Relaxed structures from a DFT study of interstitial H near the interface of amorphous HfO2 on amorphous SiO2

They can include metastable forms and reference structures, such as a clean host or a free molecule. Learned potentials proposed many of the starting structures, and made any amorphous part.

A periodic cell (HHf40O150Si35, charge -1), relaxed in r2SCAN:
226
Lattice="11 0 0 0 11 0 0 0 24.3671" pbc="T T T"
O 7.04 3.712 0.053
Si 7.982 2.387 0.188
Hf 8.03 7.351 0.156
Hf 3.143 10.748 0.172
O 0.785 8.748 0.294
O 1.17 3.426 0.643
O 7.012 1.26 0.921
Hf 4.314 7.65 0.892
O 9.28 2.798 1.111
Hf 10.785 10.265 1.104
Hf 10.522 4.6 1.198
O 6.239 8.027 1.239
O 1.529 0.278 1.342
O 9.043 8.742 1.363
Hf 7.284 10.096 1.488
O 8.641 5.88 1.559
O 9.092 0.169 1.924
O 3.956 0.863 1.879
O 3.26 9.214 1.909
Hf 2.245 2.147 2.057
O 0.59 5.943 2.273
O 4.231 3.366 2.489
O 3.446 6.682 2.463
Hf 5.66 1.933 2.676
O 0.225 9.094 2.856
O 5.825 10.766 2.907
O 0.239 1.706 3.016
O 7.385 3.007 2.986
Hf 9.266 1.892 3.09
Hf 1.687 7.678 3.188
O 9.818 4.154 3.251
Hf 7.859 4.98 3.261
O 7.584 9.153 3.292
O 1.761 3.656 3.416
Hf 9.381 8.284 3.381
Hf 3.682 10.472 3.473
Hf 3.923 5.026 3.647
O 5.938 5.477 3.673
O 2.567 1.052 3.949
O 8.188 0.591 4.33
Hf 0.403 5.063 4.312
O 8.35 6.688 4.353
O 10.938 7.154 4.424
O 2.701 8.8 4.52
O 5.384 1.683 4.627
O 2.199 6.037 4.618
Hf 6.667 10.105 4.826
Hf 1.119 2.042 4.967
O 9.975 2.329 5.205
O 4.673 10.182 5.188
O 9.312 9.121 5.279
O 3.9 3.905 5.359
O 6.147 8.187 5.436
O 7.639 4.44 5.467
O 0.29 0.202 5.644
O 4.462 6.322 5.607
Hf 6.512 6.234 5.704
O 1.257 3.914 5.82
O 10.177 5.327 6.024
Hf 9.197 0.371 6.056
Hf 4.11 8.385 6.124
Hf 9.813 7.329 6.204
Hf 4.453 2.189 6.315
O 2.432 1.657 6.616
Hf 9.097 3.635 6.572
Hf 2.753 5.182 6.595
O 7.297 10.661 6.675
O 8.041 6.812 7.073
O 0.445 8.062 7.146
O 8.361 1.849 7.157
Hf 0.833 10.103 7.17
O 2.774 9.721 7.354
O 4.885 0.553 7.53
O 3.15 7.04 7.482
O 5.902 2.882 7.589
O 9.815 10.324 7.737
O 5.082 8.749 7.892
O 0.011 3.057 8.017
O 3.405 3.709 7.96
O 1.241 5.532 8.044
O 5.822 5.768 8.068
Hf 6.768 0.976 8.216
Hf 1.834 2.249 8.488
O 8.806 4.248 8.495
O 0.897 0.453 8.661
Hf 1.654 7.438 8.8
Hf 7.786 6.033 8.943
Hf 4.017 10.338 8.942
Hf 5.109 4.003 9.227
Hf 10.825 4.636 9.245
O 9.773 6.492 9.305
Hf 4.894 7.369 9.328
O 3.326 1.27 9.503
O 8.434 1.106 9.642
O 0.412 8.948 9.626
O 6.095 10.442 9.593
O 3.182 8.494 9.678
Hf 10.108 10.779 9.711
O 6.929 7.587 9.823
O 3.803 5.783 9.931
O 5.967 2.194 10.044
O 6.874 4.618 10.186
O 1.393 3.545 10.282
O 1.074 6.287 10.519
Hf 7.983 2.902 10.56
O 9.051 9.26 10.654
O 9.843 3.695 10.903
Hf 10.409 7.675 10.927
O 3.996 3.631 11.008
Hf 7.049 9.353 10.991
O 10.847 0.903 11.113
O 5.125 8.321 11.303
O 3.889 10.577 11.271
Hf 4.205 1.661 11.377
Hf 2.596 5.061 11.432
Hf 0.283 2.608 11.886
O 9.011 6.635 11.987
Si 4.183 9.299 12.21
O 7.338 10.879 12.18
O 2.381 1.877 12.337
O 7.852 2.426 12.43
O 0.36 7.976 12.603
O 5.427 1.564 12.907
Si 6.992 1.187 13.048
O 1.03 4.351 12.969
O 3.496 5.896 12.988
O 7.275 8.217 13.011
O 2.946 8.681 13.049
Si 8.421 7.09 13.394
O 5.215 9.748 13.418
Si 1.864 1.428 13.84
O 0.333 1.897 13.771
O 2.014 10.859 14.03
Si 0.078 7.658 14.148
Si 6.162 8.678 14.161
O 9.65 4.176 14.283
O 7.741 5.918 14.272
Si 0.25 4.589 14.414
Si 4.327 6.04 14.354
O 5.354 7.314 14.413
O 9.478 7.863 14.362
Si 2.348 9.352 14.414
O 7.415 0.927 14.591
O 5.093 4.622 14.598
O 0.429 6.172 14.635
O 2.807 2.181 14.895
O 1.015 8.659 14.991
Si 8.439 4.781 15.202
O 7.03 9.393 15.326
O 3.441 9.313 15.607
O 3.448 6.282 15.715
O 7.24 3.837 15.792
O 0.731 3.905 15.797
Si 7.638 10.869 15.769
Si 5.615 3.93 15.975
O 4.951 2.476 16.284
O 9.184 10.938 16.276
Si 3.4 2.018 16.387
O 9.22 5.418 16.469
O 3.098 0.529 16.913
O 0.292 1.467 16.857
O 6.794 0.29 17.076
Si 0.893 2.979 17.107
Si 3.362 9.957 17.091
O 5.06 4.853 17.209
Si 4.173 6.223 17.171
O 2.496 2.942 17.37
O 5.26 7.401 17.411
Si 9.997 0.687 17.475
O 4.738 9.88 17.859
Si 8.925 5.751 18.018
O 2.331 9.088 17.987
O 7.541 6.513 18.086
Si 6.186 10.377 18.243
O 9.148 1.851 18.256
O 3.063 6.485 18.315
O 0.156 3.525 18.45
Si 6.416 7.524 18.541
O 7.038 9.022 18.514
O 10.096 6.671 18.618
O 10.362 10.599 18.617
O 8.721 4.385 18.845
Si 2.583 7.872 19.048
Si 9.703 3.139 19.088
O 6.07 0.234 19.577
O 1.236 7.525 19.806
O 5.9 7.111 20.021
Si 10.673 7.268 20.002
O 3.655 8.377 20.16
Si 10.006 10.293 20.182
O 9.995 8.688 20.378
O 8.517 10.802 20.561
O 9.727 2.885 20.696
Si 7.092 0.525 20.772
O 7.261 2.117 20.812
O 0.099 0.074 21.085
Si 4.741 7.58 21.063
O 10.463 6.163 21.167
Si 8.412 2.875 21.654
O 3.958 6.328 21.716
O 7.839 4.343 21.978
O 6.364 0.038 22.12
H 1.197 8.827 22.08
O 5.45 8.544 22.165
Si 0.642 0.541 22.552
O 0.924 2.167 22.605
O 5.232 4.255 22.617
O 2.632 4.206 22.829
Si 10.6 6.258 22.785
Si 3.929 5.192 22.89
O 2.093 10.879 22.876
Si 6.09 9.753 23.033
O 8.557 2.06 23.063
Si 6.717 4.648 23.113
O 1.147 6.652 23.17
O 9.552 7.366 23.289
Si 1.559 8.222 23.354
O 6.817 6.19 23.489
Si 1.937 2.959 23.588
O 10.286 4.918 23.636
O 10.578 0.101 23.678
O 3.126 8.506 23.772
O 7.47 9.35 23.802
O 3.005 1.964 24.313
O 4.075 5.931 24.31
O 5.141 10.186 24.286

A periodic cell (HHf40O150Si35, charge -1), relaxed in r2SCAN:
226
Lattice="11 0 0 0 11 0 0 0 24.3671" pbc="T T T"
O 7.048 3.636 0.11
Hf 7.999 7.383 0.079
O 0.242 8.406 0.141
Si 8.054 2.349 0.196
Hf 3.065 10.735 0.365
O 1.152 3.369 0.554
H 1.688 9.649 0.666
Hf 4.304 7.627 0.913
O 7.131 1.19 0.95
O 9.358 2.814 1.076
Hf 10.611 4.739 1.089
Hf 10.865 10.18 1.104
O 6.23 8.062 1.242
O 1.385 0.551 1.415
O 8.695 5.829 1.377
O 8.991 8.713 1.389
Hf 7.335 10.073 1.527
O 3.935 0.875 1.947
O 9.271 0.157 2.029
O 3.34 9.251 2.016
Hf 2.292 2.269 2.103
O 0.605 6.014 2.255
O 4.383 3.346 2.44
O 3.465 6.725 2.518
Hf 5.739 1.904 2.689
O 0.293 9.067 2.849
O 5.836 10.753 2.915
O 7.471 2.967 2.977
Hf 9.344 1.917 3.095
Hf 7.895 4.972 3.087
O 0.371 2.05 3.189
O 2.057 4.022 3.16
O 9.843 4.216 3.2
Hf 1.745 7.685 3.293
O 7.63 9.189 3.348
Hf 9.417 8.303 3.415
Hf 3.902 4.983 3.587
O 5.987 5.483 3.552
Hf 3.701 10.531 3.571
O 2.584 1.145 4.019
Hf 0.451 5.035 4.237
O 8.351 6.668 4.208
O 8.219 0.605 4.356
O 10.944 7.126 4.438
O 5.425 1.66 4.64
O 2.723 8.855 4.593
O 2.204 6.092 4.694
Hf 6.676 10.16 4.845
Hf 1.087 1.914 5.136
O 9.957 2.283 5.25
O 3.968 3.92 5.345
O 9.356 9.063 5.334
O 4.69 10.224 5.266
O 7.625 4.427 5.39
O 6.169 8.231 5.408
Hf 6.558 6.257 5.497
O 4.524 6.337 5.581
O 1.334 3.854 5.67
O 0.293 0.126 5.764
O 10.215 5.264 5.987
Hf 9.191 0.36 6.111
Hf 4.16 8.388 6.149
Hf 9.868 7.264 6.235
Hf 4.482 2.207 6.333
Hf 9.04 3.645 6.522
Hf 2.801 5.188 6.56
O 2.486 1.642 6.692
O 7.301 10.666 6.703
O 8.031 6.735 6.991
O 8.369 1.85 7.196
O 0.49 8.002 7.163
Hf 0.809 10.032 7.333
O 2.772 9.725 7.405
O 3.215 7.02 7.489
O 4.907 0.577 7.564
O 5.929 2.901 7.607
O 9.78 10.327 7.815
O 5.107 8.764 7.915
O 0.07 3.047 7.975
O 3.436 3.711 7.958
O 1.284 5.501 7.998
O 5.793 5.763 8.173
Hf 6.778 0.996 8.252
Hf 1.867 2.249 8.542
O 8.826 4.255 8.459
O 0.887 0.474 8.753
Hf 1.72 7.387 8.816
Hf 7.782 6.029 8.901
Hf 4.041 10.342 8.965
Hf 5.115 4.022 9.241
Hf 10.838 4.63 9.189
O 9.797 6.513 9.197
Hf 4.92 7.368 9.341
O 3.359 1.274 9.534
O 0.45 8.938 9.569
O 6.127 10.452 9.61
O 8.448 1.136 9.683
O 3.206 8.497 9.695
O 6.97 7.609 9.796
Hf 10.086 10.839 9.774
O 3.754 5.822 9.95
O 5.98 2.21 10.069
O 6.907 4.629 10.201
O 1.399 3.546 10.284
O 1.054 6.251 10.484
Hf 7.986 2.929 10.601
O 9.082 9.28 10.673
O 9.853 3.722 10.879
Hf 10.407 7.666 10.855
O 4.007 3.658 11.031
Hf 7.071 9.351 10.995
O 10.824 0.915 11.211
O 5.151 8.323 11.305
O 3.93 10.59 11.278
Hf 4.213 1.681 11.401
Hf 2.598 5.076 11.457
Hf 0.279 2.651 11.896
O 8.969 6.632 11.865
Si 4.198 9.299 12.206
O 7.347 10.877 12.2
O 2.379 1.899 12.339
O 7.859 2.435 12.465
O 0.352 7.873 12.552
O 5.434 1.567 12.928
O 1.056 4.373 12.98
O 3.503 5.932 13.006
O 7.262 8.195 12.986
O 2.916 8.705 12.988
Si 6.997 1.186 13.067
Si 8.393 7.032 13.294
O 5.214 9.723 13.434
Si 1.851 1.448 13.838
O 0.338 1.971 13.797
O 1.937 10.871 13.982
O 7.706 5.82 14.11
Si 0.056 7.603 14.104
Si 6.183 8.666 14.166
O 9.671 4.154 14.252
O 9.449 7.768 14.288
Si 2.283 9.363 14.343
Si 0.264 4.572 14.43
Si 4.334 6.044 14.376
O 5.386 7.301 14.46
O 7.4 0.929 14.613
O 5.065 4.602 14.593
O 0.441 6.154 14.665
O 2.82 2.16 14.898
O 0.953 8.664 14.915
Si 8.406 4.743 15.107
O 7.078 9.388 15.309
O 3.382 9.32 15.52
O 7.23 3.789 15.719
O 3.466 6.279 15.744
O 0.726 3.911 15.831
Si 7.713 10.853 15.752
Si 5.614 3.896 15.952
O 9.289 10.952 16.155
O 4.968 2.437 16.277
Si 3.411 1.998 16.389
O 9.112 5.461 16.365
O 3.09 0.518 16.923
O 0.351 1.459 16.858
Si 3.406 9.947 17.003
O 7.006 0.249 17.144
Si 0.924 2.975 17.129
O 5.086 4.819 17.199
Si 4.18 6.179 17.204
Si 10.027 0.685 17.412
O 2.53 2.947 17.37
O 5.244 7.361 17.507
O 4.874 9.881 17.566
Si 8.905 5.74 17.934
O 2.46 9.069 17.96
O 9.178 1.845 18.199
O 7.546 6.513 18.157
Si 6.223 10.359 18.218
O 3.05 6.42 18.338
O 10.136 6.631 18.438
O 0.187 3.495 18.483
O 10.318 10.568 18.546
Si 6.402 7.487 18.633
O 6.994 8.995 18.631
O 8.731 4.362 18.747
Si 2.602 7.845 19.023
Si 9.703 3.127 19.055
O 5.946 0.246 19.518
O 1.173 7.63 19.649
Si 10.638 7.257 19.835
O 5.893 7.044 20.106
Si 9.867 10.231 20.073
O 3.643 8.307 20.185
O 9.852 8.627 20.217
O 8.392 10.785 20.438
Si 6.978 0.511 20.722
O 9.648 2.881 20.667
O 7.177 2.101 20.819
O 10.418 6.157 21.003
Si 4.709 7.51 21.12
O 10.924 10.971 21.054
Si 8.342 2.861 21.638
O 3.938 6.247 21.76
O 7.79 4.322 22.041
O 6.274 10.986 22.063
O 5.383 8.484 22.239
O 0.992 7.546 22.376
Si 0.445 0.344 22.535
O 1.024 1.879 22.57
Si 10.61 6.646 22.558
O 5.189 4.175 22.717
O 2.589 4.115 22.802
Si 3.88 5.119 22.941
O 1.703 10.255 22.853
O 8.56 2.047 23.038
O 9.249 7.403 22.961
Si 6.005 9.754 23.051
Si 6.671 4.594 23.199
Si 1.933 2.825 23.548
Si 1.47 8.636 23.487
O 10.769 5.431 23.634
O 6.71 6.126 23.622
O 10.405 0.046 23.701
O 7.404 9.399 23.82
O 3.034 8.438 23.897
O 3.023 1.845 24.237
O 5.02 10.201 24.251
O 3.966 5.876 24.36

A periodic cell (HHf40O150Si35, charge -1), relaxed in r2SCAN:
226
Lattice="11 0 0 0 11 0 0 0 24.3671" pbc="T T T"
Hf 3.338 10.818 0.047
O 7.013 3.666 0.07
Si 7.977 2.356 0.191
Hf 8.041 7.315 0.191
H 3.239 2.965 0.446
O 1.102 3.184 0.561
O 0.852 8.767 0.667
O 7.016 1.236 0.934
Hf 4.338 7.638 0.875
O 1.7 0.457 1.111
O 9.279 2.778 1.096
Hf 10.656 4.533 1.13
O 6.261 7.982 1.261
O 9.002 8.682 1.432
Hf 10.905 10.54 1.432
O 8.695 5.797 1.497
Hf 7.265 10.054 1.479
O 4.024 0.96 1.717
O 3.333 9.209 1.916
O 9.016 0.127 1.999
Hf 2.32 2.249 2.026
O 0.672 5.872 2.259
O 3.475 6.689 2.445
O 4.225 3.411 2.63
Hf 5.663 1.951 2.682
O 0.133 1.317 2.923
O 5.783 10.78 2.9
O 7.361 3.042 2.97
O 0.211 9.214 3.02
Hf 9.221 1.878 3.102
Hf 1.657 7.692 3.113
O 9.835 4.114 3.236
Hf 7.94 4.983 3.212
O 7.538 9.181 3.342
O 1.49 3.476 3.392
Hf 9.358 8.348 3.413
Hf 3.705 10.461 3.425
Hf 4.063 5.153 3.701
O 6.032 5.568 3.654
O 2.58 1.046 3.859
Hf 0.414 5.031 4.298
O 8.379 6.707 4.345
O 8.14 0.625 4.364
O 10.942 7.14 4.364
O 2.725 8.752 4.467
O 5.413 1.657 4.641
O 2.225 5.988 4.578
Hf 6.618 10.162 4.843
Hf 1.129 1.97 4.942
O 10.001 2.302 5.16
O 4.621 10.193 5.187
O 3.909 3.895 5.34
O 9.318 9.136 5.33
O 6.138 8.219 5.447
O 7.668 4.447 5.465
O 4.509 6.304 5.576
O 0.301 0.167 5.672
Hf 6.58 6.272 5.674
O 1.28 3.873 5.8
O 10.204 5.312 6.006
Hf 9.206 0.337 6.055
Hf 4.104 8.38 6.103
Hf 9.845 7.311 6.181
Hf 4.468 2.196 6.311
O 2.44 1.642 6.583
Hf 9.118 3.616 6.555
Hf 2.751 5.152 6.568
O 7.295 10.656 6.693
O 8.387 1.837 7.147
O 8.073 6.823 7.064
O 0.461 8.036 7.136
Hf 0.826 10.077 7.212
O 2.774 9.717 7.345
O 3.143 7.024 7.432
O 4.894 0.557 7.528
O 5.921 2.883 7.588
O 9.808 10.331 7.76
O 3.421 3.692 7.943
O 5.077 8.743 7.884
O 0.014 3.044 8.001
O 1.255 5.504 8.033
O 5.836 5.774 8.077
Hf 6.781 0.978 8.215
Hf 1.841 2.244 8.464
O 8.817 4.255 8.464
O 0.903 0.456 8.68
Hf 1.676 7.411 8.789
Hf 7.798 6.03 8.934
Hf 4.026 10.336 8.93
Hf 5.119 4.007 9.218
Hf 10.828 4.625 9.23
O 9.787 6.484 9.291
Hf 4.912 7.369 9.322
O 3.331 1.272 9.491
O 8.439 1.113 9.648
O 0.424 8.937 9.595
O 6.104 10.44 9.586
O 3.19 8.482 9.661
Hf 10.107 10.791 9.725
O 6.946 7.59 9.816
O 3.798 5.788 9.912
O 5.969 2.197 10.046
O 6.889 4.617 10.181
O 1.397 3.536 10.267
O 1.081 6.276 10.506
Hf 7.977 2.898 10.578
O 9.063 9.265 10.657
O 9.841 3.691 10.89
Hf 10.413 7.671 10.904
O 4.003 3.638 10.999
Hf 7.056 9.354 10.987
O 10.841 0.898 11.14
O 5.131 8.323 11.294
O 3.895 10.578 11.255
Hf 4.203 1.664 11.366
Hf 2.599 5.063 11.426
Hf 0.286 2.615 11.876
O 8.994 6.641 11.95
Si 4.183 9.3 12.197
O 7.335 10.879 12.181
O 2.381 1.886 12.328
O 7.841 2.428 12.446
O 0.358 7.941 12.587
O 5.418 1.557 12.905
O 1.029 4.356 12.962
O 3.489 5.905 12.987
O 7.266 8.218 13.005
O 2.932 8.69 13.019
Si 6.982 1.182 13.056
Si 8.407 7.078 13.364
O 5.206 9.744 13.414
Si 1.858 1.437 13.83
O 0.331 1.919 13.767
O 1.99 10.866 14.005
Si 0.066 7.638 14.133
O 7.721 5.894 14.222
Si 6.156 8.678 14.16
O 9.643 4.17 14.262
O 9.465 7.837 14.34
Si 0.242 4.58 14.408
Si 4.316 6.044 14.358
O 5.35 7.313 14.415
Si 2.321 9.357 14.38
O 7.405 0.92 14.599
O 5.072 4.62 14.597
O 0.425 6.162 14.641
O 2.801 2.186 14.887
O 0.99 8.663 14.962
Si 8.418 4.769 15.167
O 7.021 9.392 15.33
O 3.41 9.315 15.573
O 3.446 6.289 15.724
O 7.223 3.826 15.767
O 0.709 3.901 15.799
Si 7.634 10.864 15.779
Si 5.601 3.926 15.97
O 4.938 2.472 16.283
O 9.184 10.924 16.282
Si 3.384 2.021 16.383
O 9.182 5.423 16.433
O 3.075 0.532 16.9
O 0.281 1.465 16.859
O 6.812 0.295 17.096
Si 0.877 2.978 17.111
Si 3.345 9.96 17.053
O 5.055 4.848 17.209
Si 4.171 6.222 17.182
O 2.482 2.946 17.366
O 5.27 7.385 17.43
Si 9.982 0.694 17.478
O 4.743 9.866 17.769
Si 8.932 5.758 17.987
O 2.339 9.099 17.977
O 7.587 6.579 18.109
O 9.119 1.866 18.23
Si 6.149 10.394 18.243
O 3.054 6.496 18.321
O 0.137 3.518 18.455
O 10.161 6.629 18.544
Si 6.415 7.532 18.568
O 6.99 9.048 18.572
O 10.356 10.637 18.649
O 8.704 4.399 18.822
Si 2.586 7.892 19.047
Si 9.673 3.145 19.076
O 5.938 0.279 19.554
O 1.216 7.614 19.791
Si 10.665 7.271 19.934
O 5.897 7.079 20.036
O 3.666 8.372 20.167
Si 9.875 10.26 20.162
O 9.892 8.65 20.291
O 8.37 10.769 20.441
Si 6.982 0.525 20.745
O 9.666 2.873 20.682
O 7.188 2.111 20.839
O 10.463 6.183 21.118
Si 4.725 7.531 21.072
O 10.834 10.998 21.227
Si 8.363 2.861 21.655
O 3.924 6.266 21.672
O 7.83 4.336 22.028
O 6.32 10.968 22.097
O 5.433 8.473 22.206
O 5.21 4.234 22.645
Si 0.396 0.372 22.702
O 0.977 1.883 22.734
Si 10.636 6.549 22.695
O 1.008 7.457 22.725
O 2.611 4.093 22.773
Si 3.87 5.135 22.863
O 1.622 10.22 22.941
Si 6.15 9.679 23.027
O 8.545 2.038 23.055
Si 6.684 4.629 23.154
O 9.401 7.432 23.169
O 3.3 1.411 23.326
Si 2.21 2.695 23.562
O 6.761 6.158 23.573
Si 1.561 8.673 23.602
O 10.72 5.28 23.697
O 3.178 8.621 23.81
O 7.526 9.303 23.788
O 10.401 0.023 23.91
O 3.946 5.954 24.251
O 5.279 10.116 24.346

A periodic cell (HHf40O150Si35, net moment 1 μB), relaxed in r2SCAN:
226
Lattice="11 0 0 0 11 0 0 0 24.3671" pbc="T T T"
O 6.99 3.793 0.037
Si 7.885 2.439 0.177
Hf 7.977 7.404 0.164
Hf 3.335 10.849 0.168
O 1.11 3.356 0.637
O 6.873 1.358 0.891
Hf 4.226 7.649 0.956
O 9.193 2.851 1.087
O 1.843 7.516 1.111
O 1.637 0.111 1.21
Hf 10.486 4.582 1.197
O 6.186 8.071 1.163
O 9.046 8.824 1.32
Hf 7.158 10.121 1.439
Hf 10.686 10.516 1.353
O 8.685 5.998 1.648
O 3.608 9.416 1.813
O 8.861 0.24 1.872
O 3.927 0.963 1.887
Hf 2.087 2.01 2.046
O 0.622 5.679 2.378
O 0.034 1.272 2.624
O 4.16 3.45 2.558
O 3.669 6.745 2.644
Hf 5.586 2 2.691
O 0.192 9.034 2.729
O 5.828 10.825 2.924
O 7.329 3.029 3.009
Hf 9.162 1.902 3.106
Hf 1.643 7.525 3.148
O 7.528 9.098 3.229
O 9.76 4.067 3.265
Hf 7.897 4.985 3.326
Hf 9.322 8.213 3.306
O 1.393 3.285 3.48
Hf 3.71 10.46 3.498
Hf 4.064 5.091 3.74
O 6.019 5.503 3.766
O 2.411 0.924 3.89
O 8.17 0.571 4.335
O 10.906 7.079 4.347
Hf 0.39 4.915 4.357
O 8.36 6.675 4.424
O 2.745 8.755 4.396
O 5.277 1.68 4.625
O 2.196 5.896 4.595
Hf 6.677 10.044 4.809
Hf 1.159 1.935 5.097
O 10.037 2.264 5.142
O 9.297 9.098 5.202
O 4.696 10.149 5.208
O 3.898 3.871 5.387
O 6.146 8.139 5.446
O 7.682 4.41 5.513
O 4.472 6.277 5.641
O 0.301 0.103 5.699
Hf 6.538 6.206 5.804
O 1.294 3.84 5.888
Hf 9.214 0.277 6.037
O 10.196 5.28 6.045
Hf 9.815 7.293 6.145
Hf 4.098 8.354 6.101
Hf 4.477 2.191 6.369
Hf 9.138 3.567 6.608
Hf 2.758 5.135 6.616
O 2.464 1.605 6.652
O 7.299 10.607 6.66
O 8.401 1.779 7.125
O 8.085 6.82 7.107
O 0.444 7.993 7.118
O 2.772 9.701 7.341
Hf 0.813 10.024 7.263
O 3.118 7.02 7.449
O 4.904 0.527 7.538
O 5.956 2.854 7.612
O 9.779 10.273 7.755
O 5.073 8.706 7.877
O 10.994 3.016 8.017
O 3.436 3.661 7.976
O 5.86 5.75 8.047
O 1.264 5.468 8.078
Hf 6.793 0.924 8.204
Hf 1.836 2.226 8.532
O 8.799 4.213 8.5
O 0.87 0.448 8.693
Hf 1.663 7.383 8.802
Hf 4.03 10.306 8.934
Hf 7.815 6.022 8.967
Hf 5.125 3.979 9.25
Hf 10.823 4.6 9.26
O 9.798 6.45 9.324
Hf 4.906 7.347 9.334
O 3.325 1.235 9.502
O 8.435 1.102 9.632
O 0.423 8.925 9.567
O 6.109 10.405 9.577
O 3.187 8.459 9.666
Hf 10.081 10.789 9.727
O 6.937 7.569 9.826
O 3.82 5.754 9.921
O 5.964 2.174 10.064
O 6.877 4.614 10.199
O 1.39 3.507 10.286
O 1.095 6.268 10.539
Hf 7.976 2.894 10.563
O 9.063 9.247 10.655
O 9.842 3.674 10.911
Hf 10.426 7.671 10.919
O 3.995 3.61 11.013
Hf 7.056 9.33 10.996
O 10.82 0.878 11.153
O 5.126 8.3 11.298
O 3.898 10.554 11.258
Hf 4.204 1.637 11.385
Hf 2.602 5.043 11.45
Hf 0.275 2.587 11.909
O 9.019 6.631 11.96
O 7.336 10.882 12.149
Si 4.186 9.28 12.206
O 2.375 1.865 12.338
O 7.845 2.429 12.43
O 0.357 7.986 12.597
O 5.423 1.546 12.914
Si 6.992 1.18 13.034
O 1.034 4.338 12.972
O 3.491 5.889 13.001
O 7.276 8.205 12.993
O 2.943 8.674 13.042
Si 8.421 7.072 13.369
O 5.222 9.734 13.407
Si 1.87 1.428 13.85
O 0.337 1.895 13.794
O 2.025 10.86 14.031
Si 0.072 7.656 14.141
O 7.728 5.892 14.223
Si 6.169 8.664 14.152
O 9.655 4.175 14.293
O 9.47 7.839 14.348
Si 0.253 4.59 14.418
Si 4.323 6.04 14.369
O 5.359 7.306 14.409
Si 2.34 9.347 14.403
O 7.448 0.912 14.561
O 5.082 4.621 14.616
O 0.441 6.174 14.623
O 2.814 2.196 14.894
O 1.001 8.666 14.983
Si 8.425 4.783 15.185
O 7.048 9.376 15.308
O 3.432 9.303 15.596
O 3.46 6.299 15.739
Si 7.647 10.857 15.741
O 7.237 3.838 15.793
O 0.729 3.925 15.814
Si 5.615 3.937 15.992
O 4.955 2.483 16.298
O 9.184 10.927 16.274
Si 3.404 2.03 16.386
O 9.169 5.475 16.445
O 0.294 1.477 16.838
O 3.105 0.538 16.902
O 6.769 0.299 17.014
Si 0.897 2.984 17.111
Si 3.35 9.966 17.067
O 5.065 4.86 17.23
Si 4.202 6.247 17.188
O 2.499 2.946 17.375
O 5.325 7.394 17.4
Si 10.001 0.696 17.451
O 4.727 9.851 17.831
Si 8.943 5.767 18.01
O 2.306 9.13 17.98
O 9.146 1.847 18.245
O 7.604 6.577 18.219
Si 6.159 10.408 18.192
O 3.104 6.555 18.344
O 0.164 3.504 18.469
O 7.035 9.082 18.521
O 10.178 6.635 18.565
Si 6.435 7.574 18.566
O 10.392 10.615 18.598
O 8.731 4.387 18.813
Si 9.696 3.137 19.079
Si 2.575 7.933 19.051
O 6.013 0.33 19.481
O 1.229 7.611 19.826
O 5.863 7.202 20.037
Si 10.672 7.284 19.952
Si 9.935 10.283 20.12
O 3.61 8.48 20.192
O 9.927 8.681 20.31
O 8.461 10.841 20.451
Si 7.043 0.573 20.675
O 9.685 2.887 20.694
O 7.208 2.16 20.787
O 10.987 0.03 21.118
O 10.449 6.204 21.142
Si 4.687 7.632 21.066
Si 8.358 2.904 21.638
O 3.89 6.351 21.645
O 6.338 0.014 22
O 7.807 4.38 21.971
H 2.263 10.173 22.049
O 5.354 8.563 22.225
Si 0.513 0.569 22.541
O 0.848 2.164 22.612
O 5.177 4.307 22.594
O 2.099 10.932 22.626
Si 10.568 6.5 22.732
O 2.548 4.25 22.821
Si 3.862 5.236 22.836
O 1.015 7.265 22.921
Si 6.128 9.774 22.976
O 8.492 2.091 23.056
Si 6.666 4.705 23.087
O 9.407 7.479 23.201
O 6.782 6.238 23.48
Si 1.886 2.978 23.572
O 10.513 5.202 23.702
O 7.492 9.369 23.741
O 10.638 0.041 23.766
O 3.04 8.841 23.757
Si 1.542 8.242 24.087
O 2.965 1.945 24.214
O 3.966 6.023 24.225
O 5.288 10.351 24.251
